Relaxed structures: Fm-3m LiBr(100) on I-42d CuAlSe2(110)

6 cells of LiBr(100) on 2 of CuAlSe2(110), with [011] along [1-10]; the film is strained by +2.5% and −4.6% in the plane and +0.8% along its normal. The learned potential PET-MAD placed the film on the substrate, for up to three pairs of terminations. DFT then relaxed up to 6 Å on each side of the interface, with the rest of the substrate held and the rest of the film rigid, and the same atoms of each slab alone.

The interface (24 Al, 42 Br, 24 Cu, 42 Li and 48 Se atoms), relaxed in r2SCAN+rVV10:
180
Lattice="4.59 6.4109 0 -8.9543 6.4109 0 0 0 56" pbc="T T F"
Se -3.34 2.434 7.298
Se -5.522 8.845 7.298
Se -7.859 5.699 7.693
Se -1.087 5.699 7.693
Cu -1.486 3.404 8.305
Al -5.881 6.84 8.338
Al 0.891 6.84 8.338
Cu -3.668 9.815 8.305
Cu -6.414 9.324 9.441
Cu 0.358 9.324 9.441
Se -4.434 5.476 9.631
Se 2.338 5.476 9.631
Al -2.228 6.397 9.646
Al 4.544 6.397 9.646
Se 0.108 2.388 9.701
Se -2.075 8.799 9.701
Se -3.317 2.397 11.635
Al -1.056 3.22 11.611
Se -1.074 5.612 11.626
Cu -5.559 6.386 11.554
Cu 1.213 6.386 11.554
Se -5.499 8.808 11.635
Al -3.239 9.631 11.611
Se -3.256 12.023 11.626
Cu 0 0 13.59
Se 0.033 2.411 13.582
Al -4.477 3.205 13.59
Al 2.295 3.205 13.59
Se -4.454 5.603 13.598
Se 2.318 5.603 13.598
Cu -2.182 6.411 13.59
Se -2.149 8.822 13.582
Cu -1.091 3.205 15.561
Se -7.83 5.616 15.569
Se -1.058 5.616 15.569
Al -5.568 6.411 15.561
Al 1.204 6.411 15.561
Se -5.545 8.809 15.553
Se 1.227 8.809 15.553
Cu -3.273 9.616 15.561
Al 0 0 17.532
Se 0.023 2.397 17.54
Cu -4.477 3.206 17.532
Cu 2.295 3.205 17.532
Se -4.444 5.616 17.524
Se 2.328 5.616 17.524
Al -2.182 6.411 17.532
Se -2.159 8.809 17.54
Se -3.353 2.411 19.511
Al -1.091 3.205 19.503
Se -1.068 5.603 19.495
Cu -5.568 6.411 19.503
Cu 1.204 6.411 19.503
Se -5.535 8.822 19.511
Al -3.273 9.616 19.503
Se -3.25 12.014 19.495
Cu 0 0 21.474
Se 0.033 2.411 21.466
Al -4.477 3.206 21.474
Al 2.295 3.205 21.474
Se -4.454 5.603 21.482
Se 2.318 5.603 21.482
Cu -2.182 6.411 21.474
Se -2.149 8.822 21.466
Cu -1.091 3.205 23.445
Al -5.568 6.411 23.445
Al 1.204 6.411 23.445
Se -5.545 8.809 23.437
Se 1.227 8.809 23.437
Cu -3.273 9.616 23.445
Se -7.83 5.616 23.454
Se -1.058 5.616 23.454
Al -0.011 0.008 25.397
Se -0.026 2.403 25.439
Cu 2.229 3.228 25.368
Se -4.415 5.577 25.389
Se 2.318 5.629 25.42
Al -2.156 6.39 25.433
Se -2.145 8.793 25.409
Cu 0.143 9.566 25.483
Se -7.795 5.605 27.313
Cu -5.497 6.414 27.346
Se -5.584 8.816 27.325
Al -3.34 9.626 27.316
Se -0.957 5.579 27.367
Al -1.093 3.177 27.456
Cu 1.386 6.365 27.521
Se 1.223 8.789 27.523
Cu -2.582 6.496 28.754
Cu 4.167 6.499 28.789
Al 2.225 3.273 29.221
Al -4.707 3.421 29.22
Se -2.278 8.815 29.288
Se 0.011 2.36 29.417
Se -4.644 5.715 29.442
Se 2.219 5.57 29.62
Br -5.598 8.745 31.312
Br 0.203 9.398 31.724
Li -2.722 9.126 31.872
Li 3.24 5.057 32.01
Li -4.991 5.901 31.959
Br -3.015 11.753 32.136
Li 0.861 1.63 32.317
Br -2.341 6.473 32.291
Li 0.369 6.8 32.376
Li -1.871 3.788 32.452
Br 0.61 4.284 32.587
Br 2.979 7.536 32.581
Li -3.05 11.769 34.816
Br -4.994 5.91 34.886
Li -2.345 6.46 34.908
Br -2.693 9.124 34.923
Br 1.064 1.616 35.078
Br -2.064 3.782 35.118
Li 0.669 4.304 35.11
Br 3.311 4.788 35.08
Br 0.279 7.034 35.099
Li 2.953 7.485 35.107
Li -5.309 8.594 35.243
Li -0.075 9.662 35.223
Li 0.99 1.636 37.807
Li -1.995 3.773 37.807
Br 0.645 4.307 37.807
Li 3.285 4.841 37.807
Li -4.98 5.91 37.807
Br -2.34 6.444 37.807
Li 0.3 6.978 37.807
Br 2.94 7.512 37.807
Br -5.325 8.581 37.807
Li -2.685 9.115 37.807
Br -0.045 9.649 37.807
Br -3.03 11.786 37.807
Br 0.99 1.636 40.551
Br -1.995 3.773 40.551
Li 0.645 4.307 40.551
Br 3.285 4.841 40.551
Br -4.98 5.91 40.551
Li -2.34 6.444 40.551
Br 0.3 6.978 40.551
Li 2.94 7.512 40.551
Li -5.325 8.581 40.551
Br -2.685 9.115 40.551
Li -0.045 9.649 40.551
Li -3.03 11.786 40.551
Li 0.99 1.636 43.294
Li -1.995 3.773 43.294
Br 0.645 4.307 43.294
Li 3.285 4.841 43.294
Li -4.98 5.91 43.294
Br -2.34 6.444 43.294
Li 0.3 6.978 43.294
Br 2.94 7.512 43.294
Br -5.325 8.581 43.294
Li -2.685 9.115 43.294
Br -0.045 9.649 43.294
Br -3.03 11.786 43.294
Br 0.993 1.637 45.992
Br -1.991 3.774 45.992
Br 3.288 4.843 45.992
Br -4.976 5.911 45.992
Br 0.304 6.98 45.992
Br -2.681 9.117 45.992
Li 0.659 4.318 46.076
Li -2.326 6.455 46.076
Li 2.954 7.523 46.076
Li -5.311 8.592 46.076
Li -0.031 9.66 46.076
Li -3.016 11.797 46.076
Li 0.99 1.638 48.559
Li -1.994 3.775 48.559
Li 3.285 4.844 48.559
Li -4.979 5.912 48.559
Li 0.3 6.981 48.559
Li -2.684 9.118 48.559
Br 0.644 4.306 48.801
Br -2.341 6.443 48.801
Br 2.939 7.511 48.801
Br -5.325 8.579 48.801
Br -0.046 9.648 48.801
Br -3.03 11.785 48.801

The strained slab of Fm-3m LiBr(100) alone (42 Br and 42 Li atoms), relaxed in r2SCAN+rVV10:
84
Lattice="4.59 6.4109 0 -8.9543 6.4109 0 0 0 30.24" pbc="T T F"
Br 0.642 4.3 6.868
Br -2.344 6.439 6.87
Br 2.938 7.51 6.873
Br -5.329 8.582 6.865
Br -0.046 9.648 6.867
Br -3.032 11.789 6.87
Li 0.977 1.62 7.115
Li -2 3.767 7.114
Li 3.272 4.831 7.116
Li -4.984 5.908 7.117
Li 0.298 6.978 7.12
Li -2.689 9.107 7.116
Li 0.641 4.3 9.575
Li -2.334 6.443 9.584
Li 2.941 7.513 9.586
Li -5.323 8.586 9.571
Li -0.05 9.652 9.586
Li -3.025 11.793 9.577
Br 0.984 1.633 9.681
Br -2.001 3.772 9.684
Br 3.277 4.832 9.68
Br -4.986 5.908 9.681
Br 0.299 6.974 9.682
Br -2.688 9.11 9.681
Li 0.984 1.631 12.382
Li -2.001 3.768 12.382
Br 0.639 4.302 12.382
Li 3.279 4.837 12.382
Li -4.986 5.905 12.382
Br -2.346 6.439 12.382
Li 0.294 6.973 12.382
Br 2.934 7.508 12.382
Br -5.331 8.576 12.382
Li -2.691 9.11 12.382
Br -0.051 9.645 12.382
Br -3.036 11.782 12.382
Br 0.984 1.631 15.125
Br -2.001 3.768 15.125
Li 0.639 4.302 15.125
Br 3.279 4.837 15.125
Br -4.986 5.905 15.125
Li -2.346 6.439 15.125
Br 0.294 6.973 15.125
Li 2.934 7.508 15.125
Li -5.331 8.576 15.125
Br -2.691 9.11 15.125
Li -0.051 9.645 15.125
Li -3.036 11.782 15.125
Li 0.984 1.631 17.868
Li -2.001 3.768 17.868
Br 0.639 4.302 17.868
Li 3.279 4.837 17.868
Li -4.986 5.905 17.868
Br -2.346 6.439 17.868
Li 0.294 6.973 17.868
Br 2.934 7.508 17.868
Br -5.331 8.576 17.868
Li -2.691 9.11 17.868
Br -0.051 9.645 17.868
Br -3.036 11.782 17.868
Br 0.988 1.633 20.566
Br -1.997 3.77 20.566
Br 3.283 4.838 20.566
Br -4.982 5.907 20.566
Br 0.298 6.975 20.566
Br -2.687 9.112 20.566
Li 0.653 4.313 20.65
Li -2.332 6.45 20.65
Li 2.948 7.519 20.65
Li -5.317 8.587 20.65
Li -0.037 9.655 20.65
Li -3.022 11.792 20.65
Li 0.984 1.634 23.134
Li -2 3.771 23.134
Li 3.279 4.839 23.134
Li -4.985 5.907 23.134
Li 0.295 6.976 23.134
Li -2.69 9.113 23.134
Br 0.638 4.301 23.375
Br -2.346 6.438 23.375
Br 2.933 7.506 23.375
Br -5.331 8.575 23.375
Br -0.052 9.643 23.375
Br -3.036 11.78 23.375
